Relaxed structures: InNiF6

In InNiF6, one In atom in 4 was replaced by Cd or Pb. All runs used one cell of 32 atoms, in which the atoms and the lattice relaxed.

InNiF6 (R-3), spin-polarized, relaxed in r2SCAN+rVV10:
{"group": "R-3", "cell": {"a": 4.976, "c": 13.745}, "sites": [["F", "18f", 0.0051, 0.3128, 0.0796], ["In", "3b", 0, 0, 0.5], ["Ni", "3a", 0, 0, 0]]}

Cd substituting for In in InNiF6 (R-3), 1 in 4, spin-polarized, relaxed in r2SCAN (doubtful: the cells may be in different spin or electronic states, so their differences needn't come from the stated change):
{"group": "R-3", "cell": {"a": 9.994, "c": 13.757}, "sites": [["Cd", "3b", 0, 0, 0.5], ["F", "18f", 0.0021, 0.3521, 0.9192], ["F", "18f", 0.0073, 0.8485, 0.9194], ["F", "18f", 0.0125, 0.8289, 0.2556], ["F", "18f", 0.0197, 0.1884, 0.4059], ["In", "9d", 0, 0.5, 0.5], ["Ni", "3a", 0, 0, 0], ["Ni", "9e", 0, 0.5, 0]]}

Cd substituting for In in InNiF6 (R-3), 1 in 4, spin-polarized, relaxed in PBEsol (doubtful):
{"group": "R-3", "cell": {"a": 10.061, "c": 13.683}, "sites": [["Cd", "3b", 0, 0, 0.5], ["F", "18f", 0.0039, 0.3541, 0.9172], ["F", "18f", 0.0085, 0.8538, 0.9215], ["F", "18f", 0.0102, 0.8263, 0.2555], ["F", "18f", 0.0204, 0.1882, 0.4063], ["In", "9d", 0, 0.5, 0.5], ["Ni", "3a", 0, 0, 0], ["Ni", "9e", 0, 0.5, 0]]}

Cd substituting for In in InNiF6 (R-3), 1 in 4, spin-polarized, relaxed in r2SCAN+rVV10 (doubtful: the cells may be in different spin or electronic states, so their differences needn't come from the stated change):
{"group": "R-3", "cell": {"a": 9.824, "c": 13.759}, "sites": [["Cd", "3b", 0, 0, 0.5], ["F", "18f", 0.0017, 0.8436, 0.9195], ["F", "18f", 0.0033, 0.6528, 0.0811], ["F", "18f", 0.0129, 0.8339, 0.2553], ["F", "18f", 0.0147, 0.1884, 0.4055], ["In", "9d", 0, 0.5, 0.5], ["Ni", "3a", 0, 0, 0], ["Ni", "9e", 0, 0.5, 0]]}

Pb substituting for In in InNiF6 (R-3), 1 in 4, spin-polarized, relaxed in r2SCAN:
{"group": "R-3", "cell": {"a": 10.157, "c": 13.863}, "sites": [["F", "18f", 0.0075, 0.1704, 0.4131], ["F", "18f", 0.0084, 0.8213, 0.2551], ["F", "18f", 0.0089, 0.3559, 0.9177], ["F", "18f", 0.0112, 0.8533, 0.9206], ["In", "9d", 0, 0.5, 0.5], ["Ni", "3a", 0, 0, 0], ["Ni", "9e", 0, 0.5, 0], ["Pb", "3b", 0, 0, 0.5]]}

Pb substituting for In in InNiF6 (R-3), 1 in 4, spin-polarized, relaxed in PBEsol (doubtful):
{"group": "R-3", "cell": {"a": 10.164, "c": 13.758}, "sites": [["F", "18f", 0.0058, 0.1716, 0.4126], ["F", "18f", 0.008, 0.3584, 0.9208], ["F", "18f", 0.0137, 0.8536, 0.9186], ["F", "18f", 0.0148, 0.8233, 0.2555], ["In", "9d", 0, 0.5, 0.5], ["Ni", "3a", 0, 0, 0], ["Ni", "9e", 0, 0.5, 0], ["Pb", "3b", 0, 0, 0.5]]}

Pb substituting for In in InNiF6 (R-3), 1 in 4, spin-polarized, relaxed in r2SCAN+rVV10:
{"group": "R-3", "cell": {"a": 9.953, "c": 13.878}, "sites": [["F", "18f", 0.0023, 0.1711, 0.4131], ["F", "18f", 0.0024, 0.3496, 0.9179], ["F", "18f", 0.0043, 0.8468, 0.9206], ["F", "18f", 0.009, 0.8281, 0.2549], ["In", "9d", 0, 0.5, 0.5], ["Ni", "3a", 0, 0, 0], ["Ni", "9e", 0, 0.5, 0], ["Pb", "3b", 0, 0, 0.5]]}
